Relaxed surfaces of SiLiGeGaN4 (I-4)

Miller indices refer to the conventional cell with roughly a = 4.5 Å, c = 8.4 Å. A slab's termination, or an adsorbate's site, needn't be the most stable one. Unless it was free, the lattice is the bulk crystal's, which may come from another functional.

A (101) slab (3 Ga, 3 Ge, 3 Li, 12 N and 3 Si atoms), relaxed in r2SCAN with the first 8 atoms held:
24
Lattice="4.4571 0 0 -2.2285 4.729 0 0 0 25.2148" pbc="T T F"
Li 0 1.578 10.961
N 3.186 0.113 11.533
Ga 2.229 3.418 11.944
N 1.195 1.882 12.564
Si 2.229 0.528 12.927
N -0.958 3.868 13.356
Ge 0 2.368 13.909
N 3.262 0.979 14.254
Li 0.098 3.55 7.069
N 3.246 2.285 7.533
Ga -0.184 0.947 8.268
N 1.201 4.001 8.598
Si 2.286 2.653 8.894
N 1.323 1.236 9.349
Ge -0.007 4.445 10.004
N -1.213 3.082 10.295
Li 2.236 4.21 14.889
N 0.964 2.757 15.424
Ga 2.215 1.369 15.929
N -0.967 4.515 16.51
Si 0.063 3.135 16.929
N 3.561 1.74 17.241
Ge 4.288 0.131 17.584
N 1.134 3.518 18.155

A (100) slab (5 Ga, 5 Ge, 5 Li, 20 N and 5 Si atoms), relaxed in r2SCAN:
40
Lattice="4.4571 0 0 0 8.3419 0 0 0 25.0404" pbc="T T F"
N 0.835 7.095 7.037
N 3.433 1.009 7.076
Si 4.453 8.265 7.878
Li 4.435 4.423 7.957
Ge 2.439 1.778 8.238
Ga 2.053 6.566 8.205
N 0.992 1.029 9.005
N 3.491 7.331 9.143
N 3.195 3.202 9.189
N 1.185 5.181 9.342
Ga 0.023 2.108 10.27
Si 2.225 4.177 10.278
Ge 4.436 6.251 10.302
Li 2.223 8.34 10.354
N 1.287 3.143 11.312
N 3.259 5.173 11.26
N 0.957 7.314 11.497
N 3.433 1.047 11.556
Si 0 0.008 12.52
Ge 2.229 2.092 12.52
Li 0 4.155 12.52
Ga 2.229 6.241 12.52
N 1.024 1.047 13.485
N 3.5 7.314 13.544
N 3.17 3.143 13.729
N 1.198 5.173 13.781
Ge 0.021 6.251 14.739
Li 2.234 8.34 14.686
Ga 4.434 2.108 14.77
Si 2.232 4.177 14.762
N 3.272 5.181 15.699
N 1.262 3.202 15.851
N 0.966 7.331 15.897
N 3.465 1.029 16.035
Ge 2.018 1.778 16.802
Ga 2.404 6.566 16.836
Li 0.022 4.423 17.083
Si 0.004 8.265 17.162
N 1.024 1.009 17.964
N 3.623 7.095 18.004

A (101) slab (6 Ga, 6 Ge, 6 Li, 24 N and 6 Si atoms), relaxed in r2SCAN with the first 18 atoms held:
48
Lattice="5.2278 0 0 -1.4278 8.0636 0 0 0 25.8534" pbc="T T F"
Li 3.328 3.359 10.961
Li 0 7.391 10.961
N 0.644 1.102 11.533
N 2.543 5.133 11.533
Ga 4.042 0.559 11.944
Ga 0.714 4.591 11.944
N 3.093 2.148 12.564
N -0.235 6.18 12.564
Si 1.428 1.791 12.927
Si 3.328 5.823 12.927
N 0.579 3.249 13.356
N 2.479 7.281 13.356
Ge 4.042 3.023 13.909
Ge 0.714 7.054 13.909
N 1.396 0.664 14.254
N 3.296 4.696 14.254
Li 4.756 0.223 14.892
Li 1.428 4.254 14.892
Li 1.637 6.383 7.023
N 2.585 0.036 7.619
N 4.437 4.236 7.574
Ga 2.828 3.749 8.234
Ga -0.525 7.861 8.268
N 1.658 5.238 8.637
N 4.979 1.222 8.672
Si 3.315 0.827 8.915
Si -0.035 4.88 8.924
N 2.452 2.303 9.392
N -0.875 6.371 9.419
Ge 0.678 2.153 9.95
Ge 2.584 6.182 9.96
N -0.036 3.815 10.354
N 1.856 7.836 10.365
N 3.963 2.015 15.485
N 0.653 6.033 15.49
Ga 4.066 5.497 15.843
Ga 2.171 1.427 15.871
N 1.165 2.993 16.503
N 3.065 7.008 16.598
Si 4.702 2.651 16.928
Si 1.366 6.689 16.956
N 1.963 0.096 17.305
N 3.89 4.159 17.322
Ge 0.188 0.151 17.596
Ge 2.091 4.069 17.613
N 4.651 1.58 18.225
N 1.289 5.528 18.225
Li -0.42 4.981 18.837

A (110) slab (4 Ga, 4 Ge, 4 Li, 16 N and 4 Si atoms), relaxed in r2SCAN with the first 16 atoms held:
32
Lattice="5.2278 0 0 -1.4278 5.029 0 0 0 25.3121" pbc="T T F"
N 2.684 1.855 10.182
Ge 2.614 0 10.35
Ga -0.714 2.515 10.35
N -0.579 4.455 10.518
Si 0 0 11.925
Li 1.9 2.515 11.925
N 2.135 4.523 11.872
N 0.032 1.74 11.979
N -0.644 4.37 13.333
Ga 2.614 0 13.501
Ge -0.714 2.515 13.501
N 2.749 1.94 13.669
N 0.235 2.008 15.024
Li 0 0 15.077
Si 1.9 2.515 15.077
N 1.932 4.255 15.13
N -0.603 4.33 6.82
Ga 2.41 0.063 7.343
N 2.745 1.932 7.33
Ge 4.464 2.62 7.266
N 0.246 1.973 8.702
Li 3.764 5.024 8.727
Si 1.901 2.515 8.768
N 1.932 4.253 8.799
N 2.69 1.855 16.476
Ge 2.634 0.004 16.701
Ga 4.512 2.516 16.724
N -0.527 4.417 16.864
Si 5.079 0.18 17.935
N 2.178 4.485 18.128
N 0.122 1.763 18.242
Li 1.87 2.57 18.346

A (102) slab (7 Ga, 7 Ge, 7 Li, 28 N and 7 Si atoms), relaxed in r2SCAN with the first 24 atoms held:
56
Lattice="4.4571 0 0 0 12.2086 0 0 0 23.4103" pbc="T T F"
N 1.033 0 10.075
Ge 2.229 1.425 10.197
N 1.271 3.024 10.155
Si 2.229 4.477 10.197
Ga 2.229 7.529 10.197
Li 2.229 10.581 10.197
N 1.195 5.876 10.289
N 0.958 9.009 10.266
N 3.262 4.477 11.598
Li 0 2.85 11.719
Ge 0 5.902 11.719
N 3.499 7.501 11.678
Si 0 8.954 11.719
Ga 0 12.006 11.719
N 3.186 1.278 11.789
N 3.424 10.353 11.812
N 1.033 8.954 13.121
Si 2.229 1.223 13.242
Ga 2.229 4.275 13.242
Li 2.229 7.327 13.242
Ge 2.229 10.379 13.242
N 1.271 11.978 13.201
N 1.195 2.621 13.335
N 0.958 5.755 13.312
N 1.475 6.27 6.854
Li 2.067 1.625 7.003
N 0.959 3.279 6.986
N 0.979 0.059 7.201
Ge 1.99 4.626 7.328
N 1.218 9.11 7.262
Si 2.092 7.678 7.379
Ga 2.049 10.85 7.416
Li 4.433 6.068 8.548
Si 0.04 0.051 8.598
Ga 0.002 3.02 8.613
N 3.319 7.731 8.55
N 3.513 10.758 8.614
N 3.409 1.402 8.734
N 3.199 4.561 8.744
Ge 4.448 9.193 8.677
N 3.261 1.204 14.65
Ga 4.444 8.751 14.746
Ge 0.015 2.644 14.843
N 3.477 4.246 14.755
Si 0.024 5.633 14.81
N 3.229 10.211 14.832
N 3.475 7.109 14.887
Li 4.435 11.853 14.944
Ge 2.04 7.124 15.974
Si 2.08 10.251 16.1
Ga 1.998 1.083 16.155
N 1.07 5.703 16.164
N 1.287 8.75 16.253
N 0.902 2.514 16.399
Li 2.102 4.05 16.406
N 1.409 11.608 16.634
